Relaxed structures: Fm-3m Pt(111) on Fm-3m CoSi2(111)

7 cells of Pt(111) on 4 of CoSi2(111), with [3-1-2] along [10-1]; the film is strained by +2.0% and +2.0% in the plane and −2.4% along its normal. The learned potential PET-MAD placed the film on the substrate, for up to three pairs of terminations. DFT then relaxed up to 6 Å on each side of the interface, with the rest of the substrate held and the rest of the film rigid, and the same atoms of each slab alone.

The interface (Co16Pt42Si32), relaxed in r2SCAN+rVV10:
90
Lattice="7.5065 0 0 -3.7533 6.5009 0 0 0 38.4" pbc="T T F"
Si -0.005 2.168 7.455
Si 3.748 2.168 7.455
Si -1.882 5.418 7.455
Si 1.871 5.418 7.455
Co 1.873 3.248 8.072
Co 5.626 3.248 8.072
Co -0.004 6.499 8.072
Co 3.749 6.499 8.072
Si 1.873 1.083 8.849
Si 5.626 1.083 8.849
Si -0.004 4.333 8.849
Si 3.749 4.333 8.849
Si 3.75 0.002 10.373
Si 7.504 0.002 10.373
Si 1.874 3.252 10.373
Si 5.627 3.252 10.373
Co 1.87 1.084 11.145
Co 5.623 1.084 11.145
Co -0.007 4.334 11.145
Co 3.747 4.334 11.145
Si -0.003 2.168 11.912
Si 3.75 2.168 11.912
Si -1.88 5.418 11.912
Si 1.873 5.418 11.912
Si 1.873 1.082 13.447
Si 5.643 1.08 13.447
Si 0.005 4.315 13.446
Si 3.758 4.326 13.433
Co 0 2.161 14.241
Co 3.755 2.184 14.203
Co -1.895 5.399 14.201
Co 1.899 5.397 14.201
Si 0.001 6.494 14.859
Si 1.87 3.244 15.011
Si 5.632 3.24 15.015
Si -3.751 6.5 15.011
Si -0.004 2.159 16.516
Si 3.74 2.201 16.465
Si -1.907 5.379 16.463
Si 1.913 5.397 16.461
Co -0.002 6.493 17.067
Co 3.746 6.498 17.348
Co -1.871 3.245 17.359
Co 1.866 3.232 17.351
Si 1.951 0.947 17.922
Si 5.478 1.074 17.913
Si 0.071 4.464 17.938
Si 3.738 4.327 18.058
Pt -0.036 6.479 19.687
Pt 4.318 2.731 19.786
Pt 2.047 4.582 19.784
Pt -2.712 5.63 19.789
Pt 6.468 0.853 19.935
Pt 1.578 1.921 19.933
Pt -0.651 3.646 19.928
Pt 2.129 0.28 22.11
Pt 4.784 1.198 22.109
Pt 2.684 3.072 22.144
Pt -2.201 4.025 22.143
Pt 0.494 4.936 22.106
Pt 3.169 5.816 22.143
Pt -0.033 2.136 22.181
Pt 3.193 1.514 24.343
Pt -1.104 5.237 24.342
Pt 1.572 6.156 24.341
Pt 0.512 0.581 24.351
Pt 5.86 2.442 24.35
Pt 1.045 3.383 24.35
Pt 3.723 4.302 24.368
Pt 6.407 0.899 26.535
Pt 1.581 1.828 26.535
Pt 4.262 2.756 26.535
Pt -0.564 3.685 26.535
Pt 2.117 4.614 26.535
Pt -2.708 5.543 26.535
Pt -0.027 6.471 26.535
Pt 2.117 0.281 28.728
Pt 4.798 1.21 28.728
Pt -0.028 2.139 28.728
Pt 2.653 3.067 28.728
Pt -2.173 3.996 28.728
Pt 0.508 4.925 28.728
Pt 3.189 5.853 28.728
Pt 0.505 0.592 30.961
Pt 3.186 1.521 30.961
Pt 5.867 2.45 30.961
Pt 1.041 3.378 30.961
Pt 3.722 4.307 30.961
Pt -1.103 5.236 30.961
Pt 1.577 6.165 30.961

The strained slab of Fm-3m Pt(111) alone (Pt42), relaxed in r2SCAN+rVV10:
42
Lattice="7.5065 0 0 -3.7533 6.5009 0 0 0 25.6" pbc="T T F"
Pt 6.391 0.891 7.298
Pt 1.565 1.82 7.298
Pt 4.246 2.748 7.298
Pt -0.579 3.677 7.298
Pt 2.102 4.606 7.298
Pt -2.724 5.534 7.298
Pt -0.043 6.463 7.298
Pt 2.105 0.273 9.533
Pt 4.785 1.202 9.533
Pt -0.04 2.13 9.533
Pt 2.641 3.059 9.533
Pt -2.185 3.987 9.533
Pt 0.496 4.916 9.533
Pt 3.177 5.845 9.533
Pt 0.494 0.582 11.716
Pt 3.175 1.511 11.716
Pt 5.856 2.44 11.716
Pt 1.03 3.368 11.716
Pt 3.711 4.297 11.716
Pt -1.115 5.226 11.716
Pt 1.566 6.154 11.716
Pt 6.393 0.89 13.897
Pt 1.567 1.819 13.897
Pt 4.248 2.748 13.897
Pt -0.578 3.676 13.897
Pt 2.103 4.605 13.897
Pt -2.722 5.534 13.897
Pt -0.042 6.463 13.897
Pt 2.102 0.273 16.09
Pt 4.783 1.201 16.09
Pt -0.042 2.13 16.09
Pt 2.639 3.059 16.09
Pt -2.187 3.987 16.09
Pt 0.494 4.916 16.09
Pt 3.175 5.845 16.09
Pt 0.491 0.584 18.322
Pt 3.172 1.512 18.322
Pt 5.853 2.441 18.322
Pt 1.027 3.37 18.322
Pt 3.708 4.298 18.322
Pt -1.118 5.227 18.322
Pt 1.563 6.156 18.322
